Relaxed crystal structures

LiBi3O4Br2 (Amm2), relaxed in optB86b-vdW:
{"group": "Amm2", "cell": {"a": 5.519, "b": 5.524, "c": 12.477}, "sites": [["Li", "2a", 0, 0, 0.33], ["Bi", "2b", 0.5, 0, 0.8734], ["Bi", "2b", 0.5, 0, 0.1901], ["Bi", "2a", 0, 0, 0.6871], ["O", "8f", 0.2515, 0.2523, 0.2807], ["Br", "2a", 0, 0, 0.0365], ["Br", "2b", 0.5, 0, 0.5297]]}

BiCdO2Br (I4mm), relaxed in optB86b-vdW:
{"group": "I4mm", "cell": {"a": 3.923, "c": 12.38}, "sites": [["Cd", "2a", 0, 0, 0.347], ["Bi", "2a", 0, 0, 0.6677], ["O", "4b", 0, 0.5, 0.255], ["Br", "2a", 0, 0, 0.9884]]}

CaBiO2Br (I4mm), relaxed in optB86b-vdW:
{"group": "I4mm", "cell": {"a": 3.928, "c": 12.632}, "sites": [["Ca", "2a", 0, 0, 0.3544], ["Bi", "2a", 0, 0, 0.677], ["O", "4b", 0, 0.5, 0.2605], ["Br", "2a", 0, 0, 0.9939]]}

CaBiO2Br (Cmcm), relaxed in optB86b-vdW:
{"group": "Cmcm", "cell": {"a": 5.641, "b": 12.409, "c": 5.595}, "sites": [["Bi", "4c", 0, 0.0859, 0.25], ["Ca", "4c", 0, 0.4096, 0.25], ["O", "8e", 0.242, 0, 0], ["Br", "4c", 0, 0.7453, 0.25]]}

BiZnO2Br (P4mm), relaxed in optB86b-vdW:
{"group": "P4mm", "cell": {"a": 3.908, "c": 6.238}, "sites": [["Bi", "1b", 0.5, 0.5, 0], ["O", "2c", 0.5, 0, 0.1832], ["Zn", "1a", 0, 0, 0.2994], ["Br", "1a", 0, 0, 0.6929]]}

BiMgO2Br (P4mm), relaxed in optB86b-vdW:
{"group": "P4mm", "cell": {"a": 3.916, "c": 6.275}, "sites": [["Bi", "1b", 0.5, 0.5, 0], ["O", "2c", 0.5, 0, 0.1828], ["Mg", "1a", 0, 0, 0.2851], ["Br", "1a", 0, 0, 0.6986]]}

SrBiO2Br (I4mm), relaxed in optB86b-vdW:
{"group": "I4mm", "cell": {"a": 4.003, "c": 13.033}, "sites": [["Sr", "2a", 0, 0, 0.358], ["Bi", "2a", 0, 0, 0.674], ["O", "4b", 0, 0.5, 0.251], ["Br", "2a", 0, 0, 0.9917]]}

Bi2MoO5Br2 (Amm2), relaxed in optB86b-vdW:
{"group": "Amm2", "cell": {"a": 5.612, "b": 5.624, "c": 12.688}, "sites": [["Mo", "2a", 0, 0, 0.2884], ["O", "2a", 0, 0, 0.4231], ["Bi", "2b", 0.5, 0, 0.1476], ["Bi", "2a", 0, 0, 0.6407], ["O", "8f", 0.2289, 0.2285, 0.2404], ["Br", "2a", 0, 0, 0.0185], ["Br", "2b", 0.5, 0, 0.5313]]}
